Relaxed surfaces of Ag2HgSnS4 (Pmn21)

Miller indices refer to the conventional cell with roughly a = 8.2 Å, b = 7.3 Å, c = 6.9 Å. A slab's termination, or an adsorbate's site, needn't be the most stable one. Unless it was free, the lattice is the bulk crystal's, which may come from another functional.

A (230) slab (24 Ag, 12 Hg, 48 S and 12 Sn atoms), relaxed in r2SCAN+rVV10 with the first 64 atoms held:
96
Lattice="6.7185 0 0 0 27.7535 0 0 0 28.7018" pbc="T T F"
Hg 3.271 2.11 11.176
S 5.811 2.104 11.165
S 2.309 11.394 11.23
Ag 0.005 4.46 11.302
S 2.507 4.543 11.268
Ag 3.364 9.093 11.314
S 5.867 9.161 11.257
Sn 6.638 11.429 11.288
Sn 3.279 16.057 11.293
S 2.507 18.325 11.325
Ag 0.005 18.393 11.268
S 5.867 22.944 11.313
Ag 3.364 23.026 11.28
S 5.668 16.092 11.351
S 2.452 25.383 11.417
Hg 6.631 25.376 11.406
Hg 3.271 12.585 13.216
S 5.811 12.578 13.205
Ag 0.005 1.114 13.308
Ag 3.364 5.747 13.32
Ag 0.005 14.935 13.342
S 2.507 15.017 13.308
S 5.867 19.636 13.297
S 2.309 21.869 13.271
Sn 6.638 21.903 13.329
Sn 3.279 26.532 13.333
S 2.507 1.046 13.365
S 5.867 5.664 13.353
Hg 6.631 8.097 13.446
Ag 3.364 19.568 13.354
S 5.668 26.567 13.391
S 2.452 8.103 13.457
S 5.811 23.052 15.245
S 5.867 2.356 15.337
S 2.309 4.589 15.311
Ag 0.005 11.588 15.348
Hg 3.271 23.059 15.256
S 2.507 25.491 15.348
Ag 3.364 2.289 15.394
Sn 6.638 4.624 15.369
Sn 3.279 9.253 15.373
S 5.668 9.287 15.431
S 2.507 11.52 15.405
S 5.867 16.139 15.393
Ag 3.364 16.221 15.36
Ag 0.005 25.409 15.382
S 2.452 18.578 15.497
Hg 6.631 18.571 15.486
Hg 3.271 5.78 17.296
S 5.811 5.773 17.285
Ag 0.005 8.13 17.422
S 2.507 8.212 17.389
Ag 3.364 12.763 17.434
S 5.867 12.831 17.377
S 2.309 15.064 17.351
Sn 6.638 15.099 17.409
Sn 3.279 19.727 17.413
S 2.507 21.995 17.445
Ag 0.005 22.063 17.388
S 5.867 26.613 17.433
Ag 3.364 26.695 17.4
S 2.452 1.299 17.537
Hg 6.631 1.292 17.526
S 5.668 19.762 17.471
S 5.887 1.871 7.186
S 2.494 4.746 7.209
Ag 3.63 2.637 7.674
Hg 0.221 4.018 7.819
S 2.304 0.978 9.074
S 2.724 8.039 9.121
S 5.954 26.285 9.099
S 5.736 5.704 9.248
S 5.911 12.37 9.178
S 2.519 15.087 9.198
Sn 6.603 0.824 9.257
Sn 3.295 5.758 9.278
Ag 3.588 12.92 9.723
Ag 3.647 26.762 9.708
Ag 0.429 7.669 9.752
Hg 0.2 14.558 9.817
Hg 3.56 16.598 18.884
Ag 3.788 23.486 18.949
Ag 0.288 4.394 18.994
Ag 0.229 18.236 18.979
Sn 3.244 2.579 19.445
Sn 6.655 25.398 19.424
S 5.878 16.069 19.504
S 2.551 18.786 19.523
S 2.377 25.452 19.454
S 5.663 2.424 19.628
S 2.595 4.871 19.602
S 6.084 23.117 19.581
Hg 3.58 27.138 20.882
Ag 0.271 0.765 21.028
S 2.528 1.532 21.515
S 5.853 26.41 21.493

A (100) slab (8 Ag, 4 Hg, 16 S and 4 Sn atoms), relaxed in r2SCAN+rVV10 with the first 12 atoms held:
32
Lattice="6.7185 0 0 0 7.136 0 0 0 30.2034" pbc="T T F"
S 2.309 2.308 13.118
Sn 6.638 2.376 13.118
Hg 3.271 4.623 13.118
S 5.811 4.61 13.118
S 5.867 1.182 15.047
Ag 3.364 1.196 15.134
Ag 0.005 5.94 15.069
S 2.507 5.954 15.157
S 2.452 2.525 17.085
Hg 6.631 2.513 17.085
Sn 3.279 4.76 17.085
S 5.668 4.828 17.085
S 2.1 5.843 7.035
Ag 2.29 0.824 7.977
S 5.546 5.066 8.67
Sn 3.117 4.936 8.93
S 2.228 2.706 9.355
Hg 6.349 3.043 9.666
Ag 6.597 5.801 10.913
Ag 3.301 1.144 11.039
S 2.426 5.933 11.074
S 5.834 1.155 11.166
S 2.475 5.981 19.038
S 5.785 1.203 19.129
Ag 6.661 5.992 19.164
Ag 3.238 1.335 19.29
Hg 2.989 4.093 20.537
S 5.587 4.43 20.848
Sn 6.477 2.2 21.273
S 2.187 2.07 21.533
Ag 5.649 6.312 22.226
S 5.459 1.293 23.169

A (010) slab (12 Ag, 6 Hg, 24 S and 6 Sn atoms), relaxed in r2SCAN+rVV10 with the first 16 atoms held:
48
Lattice="6.7185 0 0 0 7.9342 0 0 0 33.443" pbc="T T F"
Ag 3.364 1.951 14.35
S 5.867 2.039 14.336
S 5.867 5.896 14.336
Ag 3.364 5.983 14.35
S 2.309 3.967 15.462
Sn 6.638 3.967 15.529
S 2.452 0 15.679
Hg 6.631 0 15.666
Hg 3.271 3.967 17.777
S 5.811 3.967 17.764
Sn 3.279 0 17.914
S 5.668 0 17.981
S 2.507 1.929 19.107
Ag 0.005 2.016 19.093
Ag 0.005 5.918 19.093
S 2.507 6.006 19.107
S 5.914 2.047 6.903
S 5.914 5.887 6.903
Ag 3.631 1.87 7.713
Ag 3.631 6.064 7.713
S 2.29 3.967 8.147
Sn 6.581 3.967 8.203
Hg 6.298 0 8.372
S 2.274 0 8.598
Hg 3.188 3.967 10.517
S 5.769 3.967 10.479
Sn 3.199 0 10.818
S 5.618 0 10.811
Ag 6.648 2.061 11.908
Ag 6.648 5.873 11.908
S 2.451 1.972 11.989
S 2.451 5.962 11.989
Ag 3.288 1.906 21.535
S 5.811 1.995 21.454
S 5.811 5.939 21.454
Ag 3.288 6.028 21.535
S 2.259 3.967 22.632
Sn 6.559 3.967 22.625
Hg 6.547 0 22.926
S 2.41 0 22.964
S 5.634 3.967 24.845
Hg 2.939 3.967 25.071
Sn 3.222 0 25.24
S 5.649 0 25.296
Ag 0.271 2.097 25.73
Ag 0.271 5.837 25.73
S 2.555 1.92 26.54
S 2.555 6.014 26.54
